Relaxed structures: I4/mmm Tb2O2Te(101) on Cmce P(010)

4 cells of Tb2O2Te(101) on 7 of P(010), with [010] along [201]; the film is strained by +4.1% and −3.0% in the plane and +0.2% along its normal. The learned potential PET-MAD placed the film on the substrate, for up to three pairs of terminations. DFT then relaxed up to 6 Å on each side of the interface, with the rest of the substrate held and the rest of the film rigid, and the same atoms of each slab alone.

The interface (48 O, 140 P, 48 Tb and 24 Te atoms), relaxed in r2SCAN+rVV10:
260
Lattice="-6.5743 4.4837 0 -9.8614 -8.9673 0 0 0 60.48" pbc="T T F"
P -9.87 -8.531 6.821
P -11.513 -7.075 6.828
P -8.226 -7.075 6.828
P -13.157 -4.047 6.821
P -9.87 -4.047 6.821
P -6.582 -4.047 6.821
P -11.513 -2.591 6.828
P -8.226 -2.591 6.828
P -4.939 -2.591 6.828
P -9.87 0.436 6.821
P -6.583 0.436 6.821
P -3.295 0.436 6.821
P -8.226 1.893 6.828
P -4.939 1.893 6.828
P -11.512 -6.293 8.918
P -8.225 -6.293 8.918
P -13.158 -4.83 8.913
P -9.87 -4.83 8.913
P -6.583 -4.83 8.913
P -11.512 -1.809 8.918
P -8.225 -1.81 8.918
P -4.938 -1.81 8.918
P -9.87 -0.346 8.913
P -6.583 -0.346 8.913
P -3.296 -0.346 8.913
P -8.225 2.674 8.918
P -4.938 2.674 8.918
P -6.583 4.137 8.913
P -9.861 -7.112 12.133
P -14.792 -4.097 12.133
P -11.505 -4.097 12.133
P -8.218 -4.097 12.133
P -4.931 -4.097 12.133
P -13.149 -2.629 12.133
P -9.861 -2.629 12.133
P -6.574 -2.629 12.133
P -3.287 -2.629 12.133
P -8.218 0.387 12.133
P -4.931 0.387 12.133
P -1.644 0.387 12.133
P -6.574 1.855 12.133
P -3.287 1.855 12.133
P -13.149 -6.339 14.244
P -9.861 -6.339 14.244
P -14.792 -4.871 14.244
P -11.505 -4.871 14.244
P -8.218 -4.871 14.244
P -13.149 -1.855 14.244
P -9.861 -1.855 14.244
P -6.574 -1.855 14.244
P -3.287 -1.855 14.244
P -11.505 -0.387 14.244
P -8.218 -0.387 14.244
P -4.931 -0.387 14.244
P -1.644 -0.387 14.244
P -6.574 2.629 14.244
P -9.861 -8.58 17.463
P -11.505 -7.112 17.463
P -8.218 -7.112 17.463
P -13.149 -4.097 17.463
P -9.861 -4.097 17.463
P -6.574 -4.097 17.463
P -11.505 -2.629 17.463
P -8.218 -2.629 17.463
P -4.931 -2.629 17.463
P -9.861 0.387 17.463
P -6.574 0.387 17.463
P -3.287 0.387 17.463
P -8.218 1.855 17.463
P -4.931 1.855 17.463
P -11.505 -6.339 19.574
P -8.218 -6.339 19.574
P -13.149 -4.871 19.574
P -9.861 -4.871 19.574
P -6.574 -4.871 19.574
P -11.505 -1.855 19.574
P -8.218 -1.855 19.574
P -4.931 -1.855 19.574
P -9.861 -0.387 19.574
P -6.574 -0.387 19.574
P -3.287 -0.387 19.574
P -8.218 2.629 19.574
P -4.931 2.629 19.574
P -6.574 4.097 19.574
P -9.861 -7.112 22.793
P -14.792 -4.097 22.793
P -11.505 -4.097 22.793
P -8.218 -4.097 22.793
P -4.931 -4.097 22.793
P -13.149 -2.629 22.793
P -9.861 -2.629 22.793
P -6.574 -2.629 22.793
P -3.287 -2.629 22.793
P -8.218 0.387 22.793
P -4.931 0.387 22.793
P -1.644 0.387 22.793
P -6.574 1.855 22.793
P -3.287 1.855 22.793
P -13.149 -6.339 24.904
P -9.861 -6.339 24.904
P -14.792 -4.871 24.904
P -11.505 -4.871 24.904
P -8.218 -4.871 24.904
P -13.149 -1.855 24.904
P -9.861 -1.855 24.904
P -6.574 -1.855 24.904
P -3.287 -1.855 24.904
P -11.505 -0.387 24.904
P -8.218 -0.387 24.904
P -4.931 -0.387 24.904
P -1.644 -0.387 24.904
P -6.574 2.629 24.904
P -8.208 -2.768 28.03
P -9.854 -8.646 28.108
P -11.513 -7.194 28.132
P -8.224 -7.147 28.146
P -9.873 -4.217 28.099
P -13.156 -4.133 28.068
P -11.483 -2.69 28.071
P -6.577 0.315 28.092
P -9.877 0.36 28.055
P -8.21 1.81 28.111
P -4.915 1.767 28.092
P -6.548 -4.211 28.159
P -4.962 -2.674 28.16
P -3.282 0.282 28.18
P -8.223 -1.906 30.1
P -9.878 -0.466 30.141
P -11.473 -6.37 30.248
P -13.141 -4.913 30.183
P -11.476 -2.01 30.216
P -6.598 -0.421 30.241
P -4.918 2.563 30.196
P -6.596 4.001 30.207
P -8.251 -6.421 30.304
P -6.541 -5.011 30.282
P -9.843 -4.87 30.272
P -4.952 -1.913 30.299
P -3.274 -0.462 30.329
P -8.227 2.506 30.271
Tb -10.348 -8.15 33.005
Tb -5.439 -3.707 32.977
Tb -13.633 -5.974 33.066
O -7.6 -3.356 33.144
Tb -8.702 -1.45 33.063
O -10.889 -1.13 33.115
O -5.947 3.379 33.131
O -2.66 1.103 33.161
Te -10.799 -5.035 33.983
Te -5.857 -0.562 34.018
Te -9.17 1.694 34.007
Te -14.073 -2.809 34.06
O -5.787 -4.255 35.035
O -0.85 0.233 35.044
O -9.092 -2.029 35.072
O -4.161 2.443 35.083
Tb -8 -3.997 35.223
Tb -11.307 -1.737 35.223
Tb -3.063 0.475 35.242
Tb -6.376 2.748 35.22
Tb -9.805 -7.395 36.576
Tb -13.103 -5.155 36.58
Tb -4.883 -2.914 36.567
Tb -8.171 -0.673 36.582
O -12.04 -7.151 36.866
O -15.337 -4.909 36.867
O -7.115 -2.67 36.862
O -10.405 -0.423 36.864
Te -10.211 -4.171 37.794
Te -13.492 -1.925 37.824
Te -5.283 0.315 37.809
Te -8.567 2.557 37.805
O -10.109 -7.812 38.731
O -13.396 -5.57 38.731
O -5.178 -3.328 38.731
O -8.466 -1.086 38.731
Tb -7.378 -3.065 39.053
Tb -10.665 -0.824 39.053
Tb -2.447 1.418 39.053
Tb -5.735 3.66 39.053
Tb -9.248 -6.434 40.277
Tb -12.535 -4.193 40.277
Tb -4.317 -1.951 40.277
Tb -7.604 0.291 40.277
O -11.448 -6.173 40.598
O -14.735 -3.931 40.598
O -6.517 -1.69 40.598
O -9.804 0.552 40.598
Te -6.368 -5.37 41.535
Te -9.655 -3.128 41.535
Te -1.437 -0.886 41.535
Te -4.725 1.355 41.535
O -9.516 -6.8 42.474
O -12.803 -4.558 42.474
O -4.585 -2.316 42.474
O -7.872 -0.074 42.474
Tb -11.715 -6.537 42.796
Tb -15.003 -4.296 42.796
Tb -6.785 -2.054 42.796
Tb -10.072 0.188 42.796
Tb -8.655 -5.423 44.019
Tb -11.942 -3.181 44.019
Tb -3.724 -0.939 44.019
Tb -7.011 1.303 44.019
O -10.854 -5.162 44.34
O -14.142 -2.92 44.34
O -5.924 -0.678 44.34
O -9.211 1.564 44.34
Te -5.775 -4.358 45.278
Te -9.062 -2.116 45.278
Te -0.844 0.125 45.278
Te -4.131 2.367 45.278
O -8.922 -5.788 46.216
O -12.21 -3.546 46.216
O -3.992 -1.304 46.216
O -7.279 0.937 46.216
Tb -11.122 -5.526 46.538
Tb -14.409 -3.284 46.538
Tb -6.191 -1.042 46.538
Tb -9.479 1.2 46.538
Tb -8.061 -4.411 47.762
Tb -11.348 -2.169 47.762
Tb -3.131 0.073 47.762
Tb -6.418 2.315 47.762
O -10.261 -4.15 48.083
O -13.548 -1.908 48.083
O -5.33 0.334 48.083
O -8.617 2.576 48.083
Te -10.112 -7.83 49.02
Te -13.399 -5.588 49.02
Te -5.181 -3.347 49.02
Te -8.469 -1.105 49.02
O -8.315 -4.8 49.942
O -11.602 -2.558 49.942
O -3.384 -0.316 49.942
O -6.671 1.926 49.942
Tb -10.551 -4.556 50.212
Tb -13.838 -2.314 50.212
Tb -5.62 -0.072 50.212
Tb -8.907 2.17 50.212
Tb -7.429 -3.486 51.555
Tb -10.716 -1.244 51.555
Tb -2.498 0.997 51.555
Tb -5.785 3.239 51.555
O -6.348 -5.443 51.74
O -9.635 -3.201 51.74
O -1.417 -0.959 51.74
O -4.704 1.283 51.74
Te -9.584 -6.896 52.778
Te -12.871 -4.654 52.778
Te -4.654 -2.412 52.778
Te -7.941 -0.17 52.778
Tb -6.731 -6.016 53.716
O -7.86 -4.133 53.695
Tb -10.018 -3.774 53.716
O -11.147 -1.891 53.695
Tb -1.8 -1.532 53.716
O -2.929 0.351 53.695
Tb -5.088 0.71 53.716
O -6.216 2.593 53.695

The strained slab of I4/mmm Tb2O2Te(101) alone (48 O, 48 Tb and 24 Te atoms), relaxed in r2SCAN+rVV10:
120
Lattice="-6.5743 4.4837 0 -9.8614 -8.9673 0 0 0 34.56" pbc="T T F"
Tb -10.333 -8.145 6.941
Tb -13.62 -5.903 6.942
Tb -5.403 -3.661 6.942
Tb -8.69 -1.419 6.942
O -7.579 -3.321 6.962
O -10.866 -1.079 6.962
O -2.647 1.162 6.961
O -5.935 3.403 6.961
Te -10.792 -5.034 7.885
Te -14.079 -2.792 7.884
Te -5.864 -0.546 7.884
Te -9.152 1.696 7.884
O -5.793 -4.249 8.92
O -9.08 -2.007 8.92
O -0.862 0.234 8.92
O -4.149 2.475 8.92
Tb -8.01 -3.979 9.09
Tb -11.297 -1.737 9.09
Tb -3.079 0.504 9.088
Tb -6.366 2.746 9.089
Tb -9.8 -7.375 10.454
Tb -13.087 -5.133 10.454
Tb -4.87 -2.891 10.455
Tb -8.156 -0.649 10.455
O -12.043 -7.143 10.728
O -15.331 -4.901 10.728
O -7.113 -2.659 10.728
O -10.4 -0.417 10.728
Te -10.193 -4.161 11.668
Te -13.48 -1.92 11.667
Te -5.255 0.314 11.668
Te -8.543 2.556 11.668
O -10.102 -7.796 12.605
O -13.389 -5.555 12.605
O -5.171 -3.313 12.605
O -8.458 -1.071 12.605
Tb -7.371 -3.05 12.927
Tb -10.658 -0.808 12.927
Tb -2.44 1.433 12.927
Tb -5.727 3.675 12.927
Tb -9.241 -6.419 14.151
Tb -12.528 -4.177 14.151
Tb -4.31 -1.936 14.151
Tb -7.597 0.306 14.151
O -11.44 -6.158 14.472
O -14.727 -3.916 14.472
O -6.51 -1.675 14.472
O -9.797 0.567 14.472
Te -6.361 -5.355 15.409
Te -9.648 -3.113 15.409
Te -1.43 -0.871 15.409
Te -4.717 1.371 15.409
O -9.508 -6.785 16.348
O -12.795 -4.543 16.348
O -4.577 -2.301 16.348
O -7.865 -0.059 16.348
Tb -11.708 -6.522 16.67
Tb -14.995 -4.28 16.67
Tb -6.777 -2.039 16.67
Tb -10.064 0.203 16.67
Tb -8.647 -5.407 17.893
Tb -11.934 -3.166 17.893
Tb -3.716 -0.924 17.893
Tb -7.004 1.318 17.893
O -10.847 -5.146 18.214
O -14.134 -2.905 18.214
O -5.916 -0.663 18.214
O -9.203 1.579 18.214
Te -5.767 -4.343 19.152
Te -9.054 -2.101 19.152
Te -0.837 0.14 19.152
Te -4.124 2.382 19.152
O -8.915 -5.773 20.09
O -12.202 -3.531 20.09
O -3.984 -1.289 20.09
O -7.271 0.952 20.09
Tb -11.115 -5.511 20.412
Tb -14.402 -3.269 20.412
Tb -6.184 -1.027 20.412
Tb -9.471 1.215 20.412
Tb -8.054 -4.396 21.636
Tb -11.341 -2.154 21.636
Tb -3.123 0.088 21.636
Tb -6.41 2.33 21.636
O -10.254 -4.135 21.957
O -13.541 -1.893 21.957
O -5.323 0.349 21.957
O -8.61 2.591 21.957
Te -10.105 -7.815 22.895
Te -13.392 -5.573 22.895
Te -5.174 -3.332 22.895
Te -8.461 -1.09 22.895
O -8.307 -4.785 23.816
O -11.594 -2.543 23.816
O -3.377 -0.301 23.816
O -6.664 1.941 23.816
Tb -10.543 -4.54 24.086
Tb -13.83 -2.299 24.086
Tb -5.612 -0.057 24.086
Tb -8.9 2.185 24.086
Tb -7.421 -3.471 25.429
Tb -10.709 -1.229 25.429
Tb -2.491 1.013 25.429
Tb -5.778 3.254 25.429
O -6.34 -5.428 25.614
O -9.628 -3.186 25.614
O -1.41 -0.944 25.614
O -4.697 1.298 25.614
Te -9.577 -6.881 26.652
Te -12.864 -4.639 26.652
Te -4.646 -2.397 26.652
Te -7.933 -0.155 26.652
Tb -6.724 -6.001 27.59
O -7.853 -4.118 27.569
Tb -10.011 -3.759 27.59
O -11.14 -1.876 27.569
Tb -1.793 -1.517 27.59
O -2.922 0.366 27.569
Tb -5.08 0.725 27.59
O -6.209 2.608 27.569
